Relaxed structures: Mg2CuGaSe4

A uniaxial stress strained Mg2CuGaSe4 along [110]. Positive strain is tensile. Indices refer to the conventional cell of the ordered crystal (I-42m). On the tetragonal axes of the simpler crystal in which Cu and Ga aren't told apart, [110] is of the type <100>. The atoms and the rest of the lattice relaxed, so that the only stress is the imposed one.

Mg2CuGaSe4 (I-42m), +0.8% uniaxial strain along [110], relaxed in r2SCAN:
{"group": "Fmm2", "cell": {"a": 8.174, "b": 8.238, "c": 11.449}, "sites": [["Cu", "4a", 0, 0, 0.9998], ["Ga", "4a", 0, 0, 0.4997], ["Mg", "8b", 0.25, 0.25, 0.2496], ["Se", "8c", 0, 0.2479, 0.384], ["Se", "8d", 0.2481, 0, 0.6166]]}

Mg2CuGaSe4 (I-42m), +0.8% uniaxial strain along [110], relaxed in PBEsol:
{"group": "Fmm2", "cell": {"a": 8.118, "b": 8.181, "c": 11.467}, "sites": [["Cu", "4a", 0, 0, 0.9997], ["Ga", "4a", 0, 0, 0.4997], ["Mg", "8b", 0.25, 0.25, 0.2496], ["Se", "8c", 0, 0.2494, 0.8851], ["Se", "8d", 0.2492, 0, 0.1155]]}

Mg2CuGaSe4 (I-42m), +1.6% uniaxial strain along [110], relaxed in r2SCAN:
{"group": "Fmm2", "cell": {"a": 8.176, "b": 8.303, "c": 11.389}, "sites": [["Cu", "4a", 0, 0, 0.9998], ["Ga", "4a", 0, 0, 0.4993], ["Mg", "8b", 0.25, 0.25, 0.2492], ["Se", "8c", 0, 0.2476, 0.3843], ["Se", "8d", 0.248, 0, 0.6169]]}

Mg2CuGaSe4 (I-42m), +1.6% uniaxial strain along [110], relaxed in PBEsol:
{"group": "Fmm2", "cell": {"a": 8.12, "b": 8.246, "c": 11.407}, "sites": [["Cu", "4a", 0, 0, 0.9996], ["Ga", "4a", 0, 0, 0.4993], ["Mg", "8b", 0.25, 0.25, 0.2492], ["Se", "8c", 0, 0.2497, 0.8855], ["Se", "8d", 0.2493, 0, 0.1159]]}

Mg2CuGaSe4 (I-42m), +2.4% uniaxial strain along [110], relaxed in r2SCAN:
{"group": "Fmm2", "cell": {"a": 8.179, "b": 8.368, "c": 11.329}, "sites": [["Cu", "4a", 0, 0, 0.9998], ["Ga", "4a", 0, 0, 0.4988], ["Mg", "8b", 0.25, 0.25, 0.2488], ["Se", "8c", 0, 0.2473, 0.3846], ["Se", "8d", 0.2479, 0, 0.6173]]}

Mg2CuGaSe4 (I-42m), +2.4% uniaxial strain along [110], relaxed in PBEsol:
{"group": "Fmm2", "cell": {"a": 8.122, "b": 8.311, "c": 11.345}, "sites": [["Cu", "4a", 0, 0, 0.9995], ["Ga", "4a", 0, 0, 0.4989], ["Mg", "8b", 0.25, 0.25, 0.2488], ["Se", "8c", 0, 0.2499, 0.8858], ["Se", "8d", 0.2495, 0, 0.1162]]}

Mg2CuGaSe4 (I-42m), +2.4% uniaxial strain along [110], other dimensions held, relaxed in r2SCAN:
{"group": "Fmm2", "cell": {"a": 8.172, "b": 8.368, "c": 11.508}, "sites": [["Cu", "4a", 0, 0, 0.9999], ["Ga", "4a", 0, 0, 0.4988], ["Mg", "8b", 0.25, 0.25, 0.2488], ["Se", "8c", 0, 0.2471, 0.3847], ["Se", "8d", 0.2478, 0, 0.6171]]}

Mg2CuGaSe4 (I-42m), +2.4% uniaxial strain along [110], other dimensions held, relaxed in PBEsol:
{"group": "Fmm2", "cell": {"a": 8.117, "b": 8.311, "c": 11.527}, "sites": [["Cu", "4a", 0, 0, 0.9995], ["Ga", "4a", 0, 0, 0.4989], ["Mg", "8b", 0.25, 0.25, 0.2489], ["Se", "8c", 0, 0.25, 0.8859], ["Se", "8d", 0.2495, 0, 0.116]]}
